Relaxed point defects in CdZn3Se4 (P-43m)

Each is one defect in a periodic cell, named by the atoms that it adds and removes. Nearby atoms may have rearranged, and its site needn't be the most stable one. Unless it was free, the lattice is the bulk crystal's, which may come from another functional.

One interstitial Ne atom (Cd12NeSe48Zn36), relaxed in r2SCAN:
97
Lattice="5.783 11.566 5.783 5.783 5.783 -11.566 -5.783 11.566 -5.783" pbc="T T T"
Se 1.473 18.863 -15.827
Zn 2.841 17.307 -14.399
Se 4.263 24.644 -13.076
Se 1.489 15.803 -13.049
Se 4.262 18.866 -13.03
Cd 0.001 11.567 -11.566
Cd 5.781 11.58 -11.559
Zn 2.899 14.434 -11.559
Cd 5.787 17.343 -11.556
Cd 5.769 23.142 -11.555
Cd -0.002 17.353 -11.544
Zn 2.882 20.237 -11.549
Se 4.273 10.046 -10.067
Se -1.522 15.83 -10.054
Se 4.27 15.823 -10.054
Se 1.513 13.074 -10.05
Se 7.295 13.08 -10.048
Se 1.514 18.856 -10.035
Se 4.269 21.615 -10.048
Se 7.296 24.638 -10.047
Zn 5.768 8.671 -8.673
Zn 2.91 11.567 -8.698
Zn 8.661 11.567 -8.663
Zn -0.014 14.446 -8.676
Zn 5.777 14.449 -8.672
Zn 2.891 17.326 -8.673
Zn 5.778 20.23 -8.672
Zn 2.892 23.12 -8.675
Zn 8.665 23.118 -8.671
Zn 5.772 26.006 -8.674
Se 1.575 9.987 -7.355
Se 4.275 7.273 -7.302
Se 7.287 10.043 -7.289
Se -1.507 13.058 -7.317
Se 4.269 13.071 -7.299
Se 1.505 15.821 -7.293
Se 7.293 15.825 -7.297
Se 4.267 18.849 -7.304
Se 1.509 21.611 -7.296
Se 7.289 21.607 -7.29
Se 4.26 24.637 -7.292
Cd 0.094 11.475 -5.871
Cd 0.005 5.784 -5.785
Zn 2.923 8.645 -5.782
Zn -2.883 8.662 -5.779
Cd 5.785 11.564 -5.781
Zn 2.891 14.446 -5.78
Zn 8.667 14.449 -5.778
Zn -2.934 14.503 -5.818
Cd 5.781 17.34 -5.79
Cd 11.56 17.345 -5.786
Cd 0.005 17.354 -5.784
Zn 2.893 20.232 -5.794
Zn 8.673 20.224 -5.785
Ne -1.406 12.982 -4.361
Se 1.519 7.295 -4.274
Se -1.504 10.031 -4.28
Se 4.275 10.042 -4.272
Se 1.54 13.062 -4.274
Se 7.294 13.072 -4.263
Se 4.27 15.832 -4.273
Se 10.055 15.822 -4.273
Se -1.517 15.878 -4.259
Se 7.307 18.838 -4.277
Se 1.521 18.861 -4.27
Se 4.272 21.608 -4.28
Zn 2.89 5.787 -2.899
Zn -0.002 8.666 -2.902
Zn 5.777 8.667 -2.888
Zn 2.889 11.551 -2.891
Zn 5.771 14.447 -2.891
Zn 8.677 17.324 -2.892
Zn 2.903 17.355 -2.895
Zn 0.004 20.23 -2.893
Zn 5.783 20.217 -2.922
Zn 2.893 23.114 -2.887
Zn 0.043 14.502 -2.839
Se 1.49 4.285 -1.535
Se -1.516 7.286 -1.52
Se 4.265 7.29 -1.516
Se 1.507 10.043 -1.512
Se 4.266 13.066 -1.511
Se 7.287 15.823 -1.512
Se 1.54 15.857 -1.484
Se 4.278 18.861 -1.519
Se 1.512 21.606 -1.507
Zn 2.892 8.667 -0.005
Cd 5.783 11.561 0.003
Zn 2.905 14.441 0.009
Zn 8.662 14.449 0.004
Se 4.273 10.041 1.509
Se 1.517 13.073 1.518
Se 7.296 13.065 1.518
Se 4.274 15.835 1.51
Zn 2.891 11.553 2.886
Zn 5.78 14.444 2.878
Se 4.268 13.07 4.26
